Relaxed structures: MnRhCoAl

The Mn and Al atoms of MnRhCoAl were arranged in different patterns on the sites that they share. All patterns used one cell of 16 atoms with 8 of these sites, and the atoms and the lattice relaxed.

MnRhCoAl (P42/mmc), spin-polarized, relaxed in PBEsol (our DFT code):
{"group": "P4_2/mmc", "cell": {"a": 4.098, "c": 5.842}, "sites": [["Al", "2f", 0.5, 0.5, 0.25], ["Co", "2c", 0, 0.5, 0], ["Mn", "2e", 0, 0, 0.25], ["Rh", "2d", 0, 0.5, 0.5]]}

MnRhCoAl (P42/mmc), spin-polarized, relaxed in LDA (VASP):
{"group": "P4_2/mmc", "cell": {"a": 4.059, "c": 5.796}, "sites": [["Al", "2f", 0.5, 0.5, 0.25], ["Co", "2c", 0, 0.5, 0], ["Mn", "2e", 0, 0, 0.25], ["Rh", "2d", 0, 0.5, 0.5]]}

MnRhCoAl (P42/mmc), spin-polarized, relaxed in r2SCAN (our DFT code):
{"group": "P4_2/mmc", "cell": {"a": 4.142, "c": 5.863}, "sites": [["Al", "2f", 0.5, 0.5, 0.25], ["Co", "2c", 0, 0.5, 0], ["Mn", "2e", 0, 0, 0.25], ["Rh", "2d", 0, 0.5, 0.5]]}

MnRhCoAl (P-42m), spin-polarized, relaxed in LDA (VASP):
{"group": "P-42m", "cell": {"a": 5.766, "c": 5.75}, "sites": [["Al", "1c", 0, 0, 0.5], ["Al", "1d", 0.5, 0.5, 0], ["Al", "2e", 0, 0.5, 0], ["Co", "4n", 0.252, 0.252, 0.2549], ["Mn", "1a", 0, 0, 0], ["Mn", "1b", 0.5, 0.5, 0.5], ["Mn", "2f", 0, 0.5, 0.5], ["Rh", "4n", 0.2503, 0.2503, 0.7506]]}

MnRhCoAl (P-42m), spin-polarized, relaxed in r2SCAN (our DFT code):
{"group": "P-42m", "cell": {"a": 5.873, "c": 5.884}, "sites": [["Al", "1c", 0, 0, 0.5], ["Al", "1d", 0.5, 0.5, 0], ["Al", "2e", 0, 0.5, 0], ["Co", "4n", 0.251, 0.251, 0.2481], ["Mn", "1a", 0, 0, 0], ["Mn", "1b", 0.5, 0.5, 0.5], ["Mn", "2f", 0, 0.5, 0.5], ["Rh", "4n", 0.2504, 0.2504, 0.7544]]}

MnRhCoAl (P-43m), spin-polarized, relaxed in LDA (VASP):
{"group": "P-43m", "cell": {"a": 5.763}, "sites": [["Al", "1b", 0.5, 0.5, 0.5], ["Al", "3c", 0, 0.5, 0.5], ["Co", "4e", 0.2448, 0.2448, 0.7552], ["Mn", "1a", 0, 0, 0], ["Mn", "3d", 0, 0, 0.5], ["Rh", "4e", 0.2502, 0.2502, 0.2502]]}

MnRhCoAl (P-43m), spin-polarized, relaxed in r2SCAN (our DFT code):
{"group": "P-43m", "cell": {"a": 5.894}, "sites": [["Al", "1b", 0.5, 0.5, 0.5], ["Al", "3c", 0, 0.5, 0.5], ["Co", "4e", 0.2523, 0.2523, 0.7477], ["Mn", "1a", 0, 0, 0], ["Mn", "3d", 0, 0, 0.5], ["Rh", "4e", 0.2545, 0.2545, 0.2545]]}
